Relaxed structures from a DFT study of an O vacancy in amorphous In2O3

They can include metastable forms and reference structures, such as a clean host or a free molecule. Learned potentials proposed many of the starting structures, and made any amorphous part.

A periodic cell (In72O107, charge +2), relaxed in r2SCAN:
179
Lattice="13.4333 0 0 0 13.4333 0 0 0 13.4333" pbc="T T T"
In 9.932 6.696 0.126
In 13.108 8.066 0.068
In 9.777 10.031 0.143
In 2.078 10.782 0.149
O 11.987 0.313 0.214
In 7.566 1.166 0.353
O 6.804 3.091 0.37
O 1.113 4.006 0.437
O 5.552 7.341 0.356
O 4.029 4.696 0.837
In 12.577 4.781 0.864
In 12.648 11.746 0.976
O 3.072 12.399 0.999
O 11.144 8.394 1.067
O 0.502 9.678 1.136
O 6.021 13.367 1.281
In 2.745 2.902 1.43
In 8.064 4.377 1.367
In 7.255 8.324 1.351
O 6.066 10.11 1.414
O 1.123 1.412 1.526
O 3.431 9.635 1.497
In 10.603 1.147 1.629
O 12.094 2.848 1.71
O 8.411 6.547 1.679
In 7.493 11.758 1.71
O 0.091 6.531 1.947
O 8.656 9.881 1.946
O 10.873 5.393 1.969
O 8.694 0.197 2.118
In 4.938 6.212 2.135
In 1.918 8.315 2.101
O 9.265 2.938 2.41
O 11.024 11.533 2.375
O 0.337 12.188 2.703
In 2.108 13.253 2.667
O 3.606 1.5 2.782
O 3.023 6.687 2.837
In 11.531 7.191 2.763
O 6.638 4.993 2.931
In 4.649 10.547 2.981
O 1.802 3.577 3.224
In 5.304 0.367 3.3
O 6.61 1.996 3.275
In 13.429 2.159 3.268
O 6.248 7.66 3.291
In 1.284 5.582 3.449
O 11.622 0.892 3.512
In 10.073 9.982 3.472
O 6.343 11.868 3.538
In 10.745 3.867 3.591
In 8.506 1.445 3.893
In 8.08 6.58 3.853
O 3.638 12.25 3.851
O 9.874 7.864 3.989
O 1.298 8.93 4.014
In 12.2 12.381 4.079
O 12.699 3.869 4.342
In 6.027 3.619 4.373
O 1.306 0.988 4.534
O 12.467 7.059 4.549
In 3.032 2.415 4.636
O 9.515 5.201 4.733
O 4.554 9.528 4.815
O 11.647 10.492 4.835
O 4.189 4.276 4.883
O 8.621 10.228 4.936
O 9.88 2.509 5.145
In 12.941 8.968 5.241
O 4.719 1.107 5.328
O 1.438 5.736 5.434
In 7.233 11.699 5.417
O 7.947 0.206 5.463
In 5.693 7.972 5.55
In 2.638 8.977 5.564
O 7.269 6.698 5.841
In 10.788 6.659 5.812
O 7.1 3.046 6.024
In 3.671 12.455 5.993
O 12.387 13.105 6.17
In 0.224 4.2 6.288
O 2.155 3.118 6.417
In 11.035 1.494 6.524
In 3.183 5.272 6.478
O 3.806 7.369 6.54
O 2.406 10.846 6.538
In 0.723 0.758 6.644
In 8.751 4.087 6.566
In 6.458 1.062 6.704
O 11.258 8.506 6.749
In 9.502 9.778 6.742
O 5.59 12.194 6.713
O 0.83 8.654 6.789
O 12.297 5.621 6.96
O 12.873 2.396 7.084
O 2.655 0.355 7.22
O 7.863 11.079 7.337
O 9.569 5.875 7.396
O 6.087 8.402 7.747
In 3.298 2.219 7.926
O 10.094 3.082 7.885
O 1.583 5.424 7.981
In 7.739 6.944 8.013
In 0.349 7.028 8.007
O 10.427 0.258 8.105
O 5.321 1.976 8.226
O 10.475 10.941 8.191
O 4.024 4.529 8.33
In 1.491 10.19 8.324
O 9.059 8.528 8.447
In 6.09 10.731 8.398
In 12.074 12.291 8.386
O 7.667 0.675 8.526
O 7.412 4.835 8.554
In 11.102 4.899 8.556
In 4.128 8.028 8.645
O 0.204 0.309 8.789
In 8.893 12.191 8.822
In 11.194 8.814 8.933
O 4.214 10.078 8.973
O 12.892 10.274 8.968
O 1.971 8.244 9.093
In 5.727 3.925 9.289
In 9.417 1.664 9.395
O 12.196 6.975 9.364
O 2.027 2.708 9.491
O 12.868 4.173 9.513
In 13.115 2.165 9.662
In 2.405 4.878 9.787
O 5.618 12.358 9.789
O 1.892 11.424 9.895
In 6.169 0.92 10.021
O 7.729 10.706 9.991
O 7.652 6.997 10.276
O 10.382 5.023 10.541
O 3.954 6.992 10.481
In 3.846 11.428 10.603
O 12.165 12.445 10.579
O 11.178 1.742 10.665
O 5.024 2.514 10.742
O 8.398 2.911 10.725
In 8.26 5.015 10.691
In 8.436 8.886 10.728
O 9.027 13.146 10.696
O 10.542 9.306 10.88
In 0.913 12.925 10.88
In 12.521 5.564 11.048
O 1.197 6.011 11.155
In 2.022 8.083 11.214
In 12.396 10.461 11.211
In 2.866 2.042 11.322
O 6.156 4.967 11.317
O 3.129 13.375 11.395
O 0.72 1.516 11.531
In 5.805 7.013 11.54
O 3.225 4.203 11.629
O 0.074 8.798 11.622
O 6.241 9.011 11.626
In 7.08 11.889 11.59
In 10.722 13.311 11.914
In 10.207 3.205 11.979
O 3.098 9.756 12.01
O 6.472 0.465 12.09
O 5.111 11.488 12.385
O 12.191 3.686 12.501
In 5.168 3.617 12.65
O 0.509 11.735 12.622
O 9.061 4.867 12.921
O 11.977 6.384 12.89
O 8.704 8.325 12.911
O 11.256 11.21 12.88
In 2.329 5.468 13.035
O 9.589 1.491 13.165
In 4.893 9.514 13.18
O 8.339 11.608 13.216
In 4.488 13.365 13.204
O 3.816 1.991 13.261
In 13.287 2.004 13.375
O 1.893 7.45 13.412

A periodic cell (In72O107, charge +2), relaxed in HSE06:
179
Lattice="13.4333 0 0 0 13.4333 0 0 0 13.4333" pbc="T T T"
In 9.949 6.713 0.142
In 13.131 8.056 0.071
O 11.973 0.324 0.19
In 9.796 10.076 0.24
In 2.079 10.779 0.165
In 7.565 1.17 0.334
O 6.816 3.095 0.359
O 1.118 4.002 0.423
O 5.579 7.353 0.365
O 4.029 4.695 0.803
In 12.586 4.78 0.86
In 12.641 11.772 0.948
O 3.061 12.406 0.993
O 11.178 8.373 1.09
O 0.542 9.644 1.14
In 8.072 4.385 1.349
O 6.018 13.388 1.288
In 2.744 2.887 1.413
In 7.269 8.338 1.359
O 6.063 10.116 1.439
O 1.123 1.414 1.508
O 3.443 9.645 1.514
In 10.593 1.177 1.603
O 12.104 2.844 1.684
O 8.415 6.544 1.674
In 7.469 11.772 1.724
O 10.896 5.39 1.975
O 0.109 6.499 1.968
O 8.641 9.896 1.992
O 8.69 0.218 2.11
In 4.968 6.216 2.099
In 1.945 8.316 2.102
O 11.026 11.473 2.331
O 9.263 2.958 2.411
O 0.332 12.202 2.667
In 2.108 13.253 2.658
O 3.599 1.492 2.782
O 3.063 6.688 2.798
In 11.548 7.175 2.774
O 6.633 4.987 2.914
In 4.657 10.539 3.007
In 13.419 2.144 3.242
O 1.815 3.565 3.2
In 5.297 0.376 3.313
O 6.598 2 3.316
O 6.27 7.649 3.277
In 1.368 5.571 3.408
O 11.619 0.864 3.451
In 10.079 9.973 3.501
In 10.739 3.873 3.587
O 6.339 11.884 3.556
In 8.084 6.59 3.846
In 8.499 1.446 3.874
O 3.629 12.24 3.858
O 9.869 7.868 3.98
O 1.324 8.88 4.03
In 12.199 12.375 4.038
O 12.672 3.812 4.333
In 6.028 3.643 4.373
O 1.292 0.995 4.51
In 3.022 2.408 4.63
O 12.434 7.069 4.571
O 9.524 5.208 4.729
O 4.549 9.481 4.806
O 11.711 10.481 4.775
O 4.188 4.251 4.91
O 8.671 10.318 4.972
O 9.875 2.488 5.134
In 12.956 8.954 5.235
O 4.709 1.103 5.337
O 1.444 5.69 5.392
In 7.232 11.737 5.438
O 7.906 0.246 5.464
In 5.68 7.948 5.573
In 2.642 8.957 5.585
O 7.281 6.723 5.83
In 10.773 6.672 5.83
O 7.089 3.104 6.04
In 3.661 12.435 5.994
O 12.362 13.119 6.133
In 0.201 4.2 6.242
O 2.148 3.106 6.409
In 11.03 1.491 6.524
In 8.784 4.079 6.527
In 3.164 5.252 6.485
In 0.689 0.761 6.616
O 3.791 7.35 6.555
O 2.438 10.805 6.573
In 6.45 1.122 6.703
O 11.226 8.529 6.737
O 5.568 12.165 6.707
O 0.814 8.643 6.797
In 9.465 9.791 6.778
O 12.862 2.401 7.045
O 12.28 5.605 6.956
O 2.614 0.342 7.171
O 9.556 5.853 7.397
O 7.842 11.105 7.362
O 6.071 8.362 7.75
In 3.28 2.183 7.897
O 10.086 3.079 7.875
O 1.55 5.412 7.954
In 7.73 6.938 8.026
In 0.352 7.026 8.014
O 10.418 0.268 8.104
O 5.293 1.983 8.229
O 10.46 10.961 8.193
In 1.473 10.183 8.339
O 3.972 4.528 8.354
O 9.044 8.52 8.434
In 6.081 10.766 8.412
In 12.055 12.298 8.398
O 7.653 0.699 8.538
In 11.108 4.877 8.549
O 7.359 4.872 8.61
In 4.133 8.033 8.665
O 0.169 0.31 8.767
In 8.886 12.2 8.84
In 11.188 8.803 8.902
O 4.259 10.067 9.025
O 12.881 10.283 8.956
O 1.98 8.252 9.1
In 5.674 3.957 9.311
O 12.205 6.979 9.349
In 9.413 1.669 9.395
O 2.028 2.642 9.48
O 12.874 4.149 9.531
In 13.105 2.14 9.679
In 2.295 4.789 9.757
O 5.61 12.366 9.804
O 1.907 11.443 9.88
In 6.16 0.917 10.022
O 7.737 10.716 10.02
O 7.681 7.021 10.318
O 10.389 5.031 10.52
O 3.993 7.083 10.53
In 3.845 11.426 10.62
O 12.183 12.428 10.588
O 11.178 1.744 10.659
O 8.441 2.936 10.726
In 8.256 5.025 10.689
O 9.053 13.159 10.691
O 5.047 2.518 10.75
In 8.457 8.904 10.771
O 10.557 9.289 10.826
In 0.911 12.902 10.898
In 12.506 5.572 11.039
O 1.189 6.002 11.122
In 2.041 8.08 11.223
In 12.369 10.432 11.199
In 2.878 2.022 11.319
O 6.148 4.99 11.339
O 3.133 13.37 11.407
O 0.721 1.494 11.529
O 3.196 4.176 11.586
In 5.832 7.043 11.558
O 0.097 8.817 11.641
In 7.073 11.875 11.616
O 6.298 9.027 11.708
In 10.74 13.327 11.892
In 10.213 3.221 11.972
O 3.103 9.764 12.038
O 6.485 0.452 12.084
O 5.109 11.496 12.395
O 12.188 3.686 12.5
In 5.17 3.622 12.648
O 0.518 11.734 12.642
O 9.082 4.89 12.921
O 11.993 6.385 12.889
O 8.768 8.37 12.949
O 11.254 11.195 12.864
In 2.327 5.444 12.995
O 9.584 1.51 13.159
In 4.9 9.532 13.2
O 8.323 11.608 13.248
In 4.487 13.362 13.217
O 3.825 1.991 13.254
In 13.287 2.008 13.364
O 1.895 7.414 13.394

A periodic cell (In72O107), relaxed in r2SCAN:
179
Lattice="13.4333 0 0 0 13.4333 0 0 0 13.4333" pbc="T T T"
In 9.84 6.801 0.108
O 11.934 0.35 0.182
O 5.545 7.571 0.229
In 1.957 10.794 0.183
In 7.548 1.135 0.343
O 6.82 3.056 0.29
O 1.049 3.991 0.403
In 9.802 10.222 0.386
O 3.984 4.726 0.715
In 12.517 4.797 0.802
In 12.581 11.808 0.877
O 3.058 12.368 0.942
O 11.108 8.424 1.005
O 0.443 9.641 1.119
In 7.987 4.422 1.335
O 5.972 13.406 1.328
In 2.709 2.898 1.403
In 7.261 8.407 1.438
O 1.091 1.403 1.479
O 6.002 10.173 1.502
In 10.54 1.171 1.617
O 3.339 9.654 1.624
O 12.037 2.862 1.694
O 8.387 6.605 1.7
In 7.441 11.818 1.829
O 10.857 5.432 1.926
O 0.071 6.548 1.888
In 4.883 6.222 2.095
In 1.847 8.251 2.077
O 8.562 9.948 2.116
O 10.9 11.421 2.084
O 8.629 0.275 2.167
O 9.209 2.985 2.375
O 0.331 12.174 2.571
In 2.108 13.234 2.624
O 6.438 4.949 2.679
In 11.531 7.234 2.708
O 3.552 1.467 2.761
O 2.964 6.615 2.787
In 4.641 10.516 3.127
In 13.404 2.149 3.22
O 1.774 3.552 3.194
O 6.223 7.688 3.223
In 5.289 0.445 3.352
O 11.627 0.837 3.449
O 6.472 2.163 3.448
In 1.185 5.548 3.439
In 10.733 3.914 3.506
In 10.136 10.054 3.514
O 6.302 11.924 3.637
In 8.385 1.563 3.901
O 9.944 7.95 3.923
O 3.578 12.215 3.858
In 8.068 6.733 3.974
O 1.362 8.861 4.016
In 12.343 12.426 4.081
O 12.688 3.866 4.296
O 1.225 0.904 4.48
In 6.065 3.978 4.519
O 12.493 6.991 4.49
In 2.99 2.368 4.617
O 11.926 10.479 4.557
O 9.517 5.258 4.658
O 4.637 9.437 4.906
O 4.092 4.132 5.007
O 9.06 10.827 5.048
O 9.89 2.546 5.082
In 12.998 8.897 5.189
O 4.598 1.014 5.385
O 1.421 5.665 5.417
O 6.669 5.842 5.444
O 7.926 0.288 5.491
In 7.285 11.758 5.473
In 5.798 7.821 5.609
In 2.698 8.904 5.567
In 10.781 6.668 5.757
O 7.978 8.042 5.899
In 3.656 12.438 5.998
O 7.093 3.017 6.081
O 12.371 13.108 6.155
In 0.173 4.154 6.266
O 1.974 2.885 6.405
In 8.767 4.071 6.427
In 10.96 1.448 6.483
In 3.162 5.261 6.488
O 2.472 10.767 6.549
In 0.714 0.813 6.642
O 3.778 7.305 6.571
O 11.233 8.527 6.646
In 6.404 1.088 6.689
In 9.288 9.566 6.704
O 5.583 12.191 6.741
O 0.841 8.603 6.775
O 12.241 5.586 6.917
O 12.755 2.383 7.109
O 2.603 0.248 7.286
O 9.524 5.827 7.321
O 7.768 10.938 7.392
O 10.027 3.055 7.845
O 6.025 8.195 7.837
In 3.275 2.144 7.883
O 1.478 5.302 7.908
In 7.756 6.947 7.884
In 0.349 6.979 7.967
O 10.351 0.208 8.072
O 10.4 10.847 8.145
O 5.297 1.988 8.229
In 1.515 10.142 8.303
In 12.013 12.238 8.292
O 3.885 4.463 8.37
In 5.995 10.721 8.402
O 7.614 0.604 8.533
In 11.064 4.857 8.507
O 9.124 8.378 8.605
O 0.149 0.266 8.743
O 7.306 5 8.687
In 4.102 7.921 8.667
In 11.269 8.823 8.804
In 8.85 12.11 8.789
O 12.91 10.291 8.875
O 1.962 8.167 9.087
O 4.209 9.977 9.063
In 9.332 1.653 9.336
In 5.635 3.947 9.304
O 12.186 6.942 9.294
O 1.948 2.533 9.442
O 12.866 4.14 9.522
In 13.015 2.102 9.614
In 2.109 4.657 9.743
O 5.586 12.316 9.803
O 1.883 11.362 9.903
In 6.103 0.881 10.005
O 7.607 10.52 10.124
O 10.327 5.026 10.476
O 12.121 12.44 10.492
O 11.085 1.718 10.615
In 3.831 11.381 10.642
O 4.962 2.461 10.737
O 8.351 2.92 10.683
In 8.196 5.06 10.702
O 7.55 7.125 10.653
O 3.99 7.191 10.653
In 8.716 8.854 10.701
O 8.961 13.02 10.686
O 10.747 9.186 10.812
In 0.87 12.902 10.784
In 12.436 5.587 11.006
O 1.13 5.994 11.108
In 2.025 8.076 11.221
In 12.406 10.472 11.159
In 2.827 1.965 11.311
O 6.075 4.898 11.323
O 3.141 13.305 11.415
O 0.666 1.468 11.5
O 3.103 4.12 11.545
O 0.109 8.829 11.587
In 7.181 11.907 11.622
In 5.749 6.911 11.657
In 10.128 3.206 11.947
In 10.691 13.295 11.867
O 6.413 0.424 12.093
O 3.055 9.787 12.08
O 5.226 11.312 12.362
O 12.114 3.676 12.461
In 5.123 3.537 12.648
O 0.452 11.744 12.562
O 11.182 11.259 12.737
O 11.897 6.404 12.841
O 9.002 4.938 12.883
In 2.272 5.434 12.956
O 8.658 8.562 12.954
O 9.55 1.472 13.123
In 4.507 13.305 13.194
O 3.774 1.942 13.261
In 13.249 2.017 13.338
O 1.876 7.429 13.37
In 13.057 8.07 13.432
In 4.699 9.56 13.41
O 8.327 11.762 13.353

A periodic cell (In72O107), relaxed in HSE06:
179
Lattice="13.4333 0 0 0 13.4333 0 0 0 13.4333" pbc="T T T"
In 13.08 8.052 0.007
In 9.858 6.796 0.126
O 11.926 0.359 0.172
O 5.556 7.607 0.197
In 1.951 10.793 0.189
In 7.552 1.135 0.331
O 6.832 3.051 0.277
O 1.054 3.985 0.399
In 9.816 10.228 0.411
O 3.975 4.728 0.686
In 12.529 4.789 0.802
In 12.569 11.836 0.873
O 3.048 12.372 0.933
O 11.141 8.389 1.013
O 0.478 9.61 1.123
In 7.985 4.42 1.325
O 5.974 13.416 1.325
In 2.706 2.877 1.391
In 7.284 8.415 1.42
O 1.09 1.399 1.474
O 6.002 10.177 1.514
In 10.539 1.195 1.603
O 3.348 9.665 1.637
O 12.045 2.856 1.688
O 8.392 6.588 1.692
In 7.428 11.819 1.826
O 10.889 5.426 1.937
O 0.096 6.519 1.925
In 4.915 6.24 2.048
In 1.863 8.266 2.091
O 8.557 9.962 2.123
O 10.913 11.352 2.063
O 8.633 0.284 2.157
O 9.211 2.998 2.381
O 6.393 4.906 2.622
O 0.329 12.177 2.561
In 2.112 13.224 2.622
In 11.547 7.221 2.72
O 3.547 1.455 2.766
O 3.011 6.639 2.755
In 4.654 10.506 3.144
In 13.396 2.13 3.209
O 1.786 3.535 3.178
O 6.255 7.678 3.164
In 5.291 0.453 3.352
O 11.634 0.8 3.404
In 1.297 5.538 3.394
O 6.476 2.158 3.479
In 10.734 3.919 3.503
In 10.121 10.057 3.534
O 6.301 11.939 3.641
In 8.387 1.555 3.881
O 9.939 7.959 3.899
O 3.566 12.193 3.865
In 8.081 6.765 3.97
O 1.363 8.839 4.037
In 12.369 12.428 4.09
O 12.654 3.79 4.312
O 1.216 0.902 4.47
In 6.052 3.996 4.494
O 12.452 7.023 4.522
In 2.984 2.36 4.619
O 11.924 10.491 4.558
O 9.532 5.266 4.658
O 4.629 9.376 4.881
O 4.092 4.108 5.036
O 9.886 2.517 5.076
O 9.023 10.808 5.061
In 12.989 8.908 5.192
O 4.599 1.007 5.38
O 1.422 5.621 5.377
O 6.65 5.863 5.362
O 7.89 0.315 5.489
In 7.28 11.789 5.482
In 5.789 7.796 5.632
In 2.694 8.9 5.582
In 10.771 6.675 5.781
O 7.974 8.029 5.914
In 3.644 12.437 5.992
O 7.083 3.077 6.084
In 0.153 4.157 6.233
O 12.372 13.121 6.151
O 1.964 2.879 6.399
In 8.807 4.046 6.383
In 10.97 1.453 6.493
In 3.144 5.255 6.49
In 0.7 0.829 6.639
O 3.736 7.3 6.583
O 2.507 10.74 6.587
In 6.4 1.156 6.677
O 11.19 8.538 6.654
In 9.25 9.569 6.726
O 5.561 12.166 6.723
O 0.811 8.608 6.785
O 12.229 5.575 6.928
O 12.753 2.391 7.096
O 2.585 0.257 7.25
O 9.512 5.796 7.318
O 7.757 10.97 7.412
O 10.025 3.046 7.836
O 6.005 8.075 7.818
In 3.262 2.139 7.873
O 1.467 5.314 7.897
In 7.768 6.927 7.891
In 0.352 6.986 7.979
O 10.348 0.214 8.071
O 10.39 10.861 8.145
O 5.277 1.996 8.227
In 1.487 10.147 8.31
In 12.002 12.249 8.308
O 3.863 4.458 8.371
In 5.984 10.816 8.412
O 7.609 0.631 8.541
In 11.061 4.833 8.506
O 9.103 8.376 8.617
O 0.129 0.275 8.743
O 7.272 5.028 8.746
In 4.103 7.935 8.672
In 11.256 8.836 8.793
In 8.857 12.119 8.804
O 12.897 10.31 8.872
O 1.97 8.199 9.095
O 4.293 9.964 9.119
In 9.334 1.658 9.338
In 5.604 3.97 9.318
O 12.199 6.971 9.29
O 1.956 2.516 9.441
O 12.856 4.127 9.536
In 13.019 2.095 9.638
In 2.082 4.636 9.725
O 5.564 12.351 9.815
O 1.906 11.386 9.88
In 6.106 0.896 10.005
O 7.621 10.546 10.146
O 10.335 5.04 10.463
O 12.133 12.429 10.504
O 11.088 1.714 10.611
O 4.978 2.469 10.74
O 8.394 2.939 10.686
In 8.197 5.065 10.724
O 7.572 7.131 10.729
O 3.993 7.209 10.651
In 8.71 8.865 10.708
In 3.833 11.379 10.658
O 8.973 13.03 10.687
O 10.735 9.203 10.785
In 0.869 12.887 10.794
In 12.432 5.606 10.989
O 1.127 5.991 11.08
In 2.024 8.077 11.228
In 12.384 10.463 11.171
In 2.837 1.958 11.305
O 6.065 4.902 11.343
O 3.146 13.306 11.427
O 0.674 1.451 11.502
O 3.079 4.103 11.521
In 5.741 6.91 11.647
O 0.115 8.847 11.61
In 7.187 11.915 11.64
In 10.141 3.208 11.946
In 10.699 13.301 11.857
O 6.422 0.42 12.091
O 3.053 9.791 12.1
O 5.228 11.317 12.365
O 12.114 3.66 12.473
O 0.449 11.743 12.577
In 5.126 3.536 12.657
O 11.173 11.267 12.736
O 11.923 6.389 12.841
O 9.026 4.938 12.888
In 2.265 5.413 12.929
O 8.701 8.57 12.978
O 9.551 1.478 13.123
In 4.507 13.303 13.197
O 3.781 1.943 13.256
In 13.253 2.013 13.335
O 1.867 7.398 13.356
In 4.697 9.582 13.428
O 8.316 11.747 13.364

A periodic cell (In72O107), relaxed in r2SCAN:
179
Lattice="13.4333 0 0 0 13.4333 0 0 0 13.4333" pbc="T T T"
O 11.929 0.386 0.147
In 9.856 6.792 0.14
In 1.935 10.797 0.234
O 6.831 3.075 0.273
O 5.573 7.568 0.284
In 7.534 1.148 0.382
O 1.054 3.984 0.406
In 9.82 10.216 0.392
O 3.984 4.724 0.731
In 12.516 4.797 0.811
In 12.56 11.868 0.864
O 3.074 12.368 0.935
O 11.113 8.408 1.009
O 0.443 9.602 1.13
In 7.98 4.437 1.34
O 5.97 13.381 1.326
In 2.732 2.892 1.402
O 1.109 1.405 1.455
In 7.262 8.4 1.501
O 6.011 10.158 1.502
In 10.53 1.199 1.624
O 3.344 9.634 1.641
O 12.034 2.875 1.69
O 8.392 6.601 1.738
In 7.459 11.817 1.833
O 0.081 6.529 1.901
O 10.865 5.447 1.951
O 10.894 11.37 2.038
In 4.864 6.233 2.101
In 1.841 8.228 2.09
O 8.57 9.937 2.131
O 8.622 0.295 2.181
O 9.188 3.022 2.373
O 0.384 12.104 2.527
In 2.116 13.233 2.608
O 6.387 4.931 2.655
In 11.566 7.245 2.727
O 3.558 1.454 2.777
O 2.955 6.597 2.822
In 4.654 10.493 3.126
In 13.413 2.151 3.194
O 1.823 3.543 3.208
O 11.749 0.749 3.316
O 6.259 7.654 3.314
In 5.281 0.399 3.362
O 6.428 2.129 3.395
In 10.731 3.921 3.543
In 1.142 5.522 3.475
In 10.156 10.066 3.523
O 6.31 11.9 3.638
O 3.591 12.203 3.839
In 8.352 1.603 3.949
O 9.981 7.957 3.949
In 8.135 6.729 4.023
O 1.374 8.861 4.027
In 12.449 12.413 4.095
O 12.748 3.902 4.266
O 1.199 0.86 4.451
In 6.065 3.946 4.474
O 12.533 6.992 4.509
O 11.963 10.476 4.544
In 2.993 2.35 4.63
O 9.552 5.247 4.754
O 10.036 2.398 4.909
O 4.679 9.456 4.921
O 9.061 10.818 5.055
O 4.152 4.037 5.197
In 13.031 8.903 5.227
O 4.57 0.974 5.442
O 1.478 5.606 5.441
O 7.882 0.252 5.489
O 6.784 5.739 5.491
In 7.268 11.724 5.49
In 5.853 7.819 5.632
In 2.736 8.858 5.552
In 10.824 6.666 5.791
O 7.256 2.915 5.883
O 7.996 8.035 5.95
In 3.66 12.325 5.974
O 12.365 13.086 6.165
In 0.206 4.11 6.283
O 1.954 2.737 6.433
In 10.902 1.484 6.491
In 3.217 5.299 6.544
O 3.851 7.316 6.514
O 2.461 10.691 6.539
In 0.676 0.797 6.614
In 8.475 4.339 6.624
In 6.404 1.117 6.682
O 11.268 8.542 6.659
In 9.33 9.587 6.717
O 0.878 8.528 6.797
O 5.564 12.121 6.755
O 12.274 5.558 6.924
O 12.713 2.38 7.117
O 2.522 0.047 7.269
O 9.559 5.956 7.418
O 7.773 10.93 7.418
In 3.271 1.86 7.832
O 9.913 3.114 7.777
O 1.5 5.176 7.902
O 6.036 8.212 7.877
In 0.388 6.899 7.979
O 10.344 0.239 8.083
O 5.266 2.194 8.141
In 7.792 7.066 8.052
O 10.431 10.885 8.151
In 1.58 10.063 8.33
In 12.04 12.254 8.291
In 5.978 10.664 8.418
O 7.574 0.662 8.515
In 11.062 4.826 8.489
O 7.335 4.967 8.595
O 4.067 5.308 8.599
O 9.185 8.486 8.643
In 4.147 7.741 8.725
O 0.181 0.307 8.751
In 11.335 8.83 8.819
In 8.852 12.12 8.781
O 12.955 10.297 8.87
O 2.005 8.06 9.108
O 4.19 9.897 9.084
In 9.316 1.695 9.307
In 5.57 4.057 9.308
O 12.222 6.931 9.299
O 2.153 2.61 9.403
O 12.849 4.126 9.508
In 12.983 2.103 9.616
In 2.236 4.735 9.763
O 5.578 12.341 9.778
O 1.892 11.345 9.904
In 6.125 0.914 10.022
O 7.598 10.511 10.15
O 10.336 5.004 10.469
O 7.598 7.132 10.538
O 12.145 12.465 10.483
O 11.062 1.73 10.604
In 3.843 11.359 10.635
O 5.004 2.507 10.71
O 8.346 2.921 10.689
In 8.219 5.046 10.69
In 8.769 8.894 10.741
O 8.938 13.037 10.666
O 4.06 7.335 10.827
O 10.805 9.187 10.833
In 0.908 12.915 10.782
In 12.454 5.569 11
O 1.156 5.98 11.118
In 12.445 10.5 11.166
In 2.866 1.988 11.301
O 6.116 4.941 11.317
In 2.058 8.098 11.255
O 3.152 13.32 11.386
O 0.7 1.511 11.456
O 3.166 4.147 11.573
O 0.136 8.841 11.581
In 7.182 11.916 11.629
In 5.852 6.959 11.702
In 10.677 13.303 11.848
In 10.125 3.202 11.962
O 6.416 0.436 12.101
O 3.035 9.829 12.122
O 5.234 11.309 12.353
O 12.117 3.677 12.456
In 5.139 3.57 12.647
O 0.458 11.764 12.569
O 11.173 11.282 12.715
O 11.913 6.393 12.837
O 9.001 4.955 12.882
In 2.278 5.438 12.978
O 8.668 8.538 12.951
O 9.534 1.474 13.126
In 4.514 13.298 13.182
O 3.803 1.948 13.251
In 13.267 2.03 13.316
O 1.877 7.424 13.386
In 13.058 8.068 13.414
In 4.694 9.558 13.412
O 8.332 11.74 13.354
